Relaxed crystal structures

Ba2YCu3O7 (Pmmm), relaxed in PBE:
{"group": "Pmmm", "cell": {"a": 3.827, "b": 3.92, "c": 11.792}, "sites": [["Ba", "2q", 0, 0, 0.3197], ["Y", "1a", 0, 0, 0], ["Cu", "1h", 0.5, 0.5, 0.5], ["Cu", "2t", 0.5, 0.5, 0.1467], ["O", "1d", 0.5, 0, 0.5], ["O", "2r", 0, 0.5, 0.1198], ["O", "2s", 0.5, 0, 0.122], ["O", "2t", 0.5, 0.5, 0.3406]]}

Li2CuO2(O2) (C2/m), relaxed in PBE:
{"group": "C2/m", "cell": {"a": 5.744, "b": 2.776, "c": 8.625, "beta": 98.68}, "sites": [["Cu", "2a", 0, 0, 0], ["O", "4i", 0.5596, 0, 0.1467], ["Li", "4i", 0.2893, 0, 0.2761], ["O", "4i", 0.9852, 0, 0.4234]]}

Li5Cu2O4(O2)2 (Pm), relaxed in PBE:
{"group": "Pm", "cell": {"a": 6.092, "b": 8.599, "c": 3.317, "beta": 114.25}, "sites": [["Cu", "1a", 0, 0, 0], ["Cu", "1a", 0.4965, 0, -0.4981], ["O", "2c", 0.2543, 0.1446, 0.2211], ["O", "2c", 0.7428, 0.1417, -0.2205], ["Li", "2c", 0.2426, 0.2752, 0.7035], ["Li", "2c", 0.7249, 0.2599, 0.2744], ["O", "2c", 0.9761, 0.4165, 0.5265], ["O", "2c", 0.5162, 0.4221, 0.8455], ["Li", "1b", 0.8577, 0.5, -0.0677]]}

Li5Cu2O4(O2)2 (Amm2), relaxed in PBE:
{"group": "Amm2", "cell": {"a": 17.443, "b": 2.79, "c": 6.006}, "sites": [["Li", "2a", 0, 0, 0], ["Li", "4c", 0.1235, 0, 0.2693], ["Li", "4c", 0.3819, 0, 0.7469], ["Cu", "4c", 0.2532, 0, 0.5089], ["O", "4c", 0.0423, 0, 0.6957], ["O", "4c", 0.1814, 0, 0.9772], ["O", "4c", 0.3254, 0, 0.04], ["O", "4c", 0.4631, 0, 0.3255]]}

CuAl2O4 (Fd-3m), relaxed in PBE:
{"group": "Fd-3m", "origin": 2, "cell": {"a": 8.164}, "sites": [["Cu", "8a", 0.125, 0.125, 0.125], ["Al", "16d", 0.5, 0.5, 0.5], ["O", "32e", 0.2646, 0.2646, 0.2646]]}

CuCr2O7 (C2/c), relaxed in PBE:
{"group": "C2/c", "cell": {"a": 7.898, "b": 7.324, "c": 15.182, "beta": 109.8}, "sites": [["Cu", "4a", 0, 0, 0], ["Cr", "8f", 0.8601, 0.2733, 0.1396], ["O", "4e", 0, 0.3507, 0.25], ["O", "8f", 0.7354, 0.1144, 0.1526], ["O", "8f", 0.9847, 0.1966, 0.079], ["O", "8f", 0.7356, 0.4471, 0.0834]]}

Li5Cu3O6(O2)2 (C2/m), relaxed in PBE:
{"group": "C2/m", "cell": {"a": 5.789, "b": 2.762, "c": 21.952, "beta": 90.29}, "sites": [["Cu", "2a", 0, 0, 0], ["O", "4i", 0.527, 0, 0.0572], ["Li", "4i", 0.2285, 0, 0.107], ["O", "4i", 0.8877, 0, 0.1647], ["O", "4i", 0.8823, 0, 0.2241], ["Li", "4i", 0.541, 0, 0.2823], ["O", "4i", 0.2426, 0, 0.3316], ["Cu", "4i", 0.7694, 0, 0.3889], ["O", "4i", 0.2965, 0, 0.445], ["Li", "2c", 0, 0, 0.5]]}
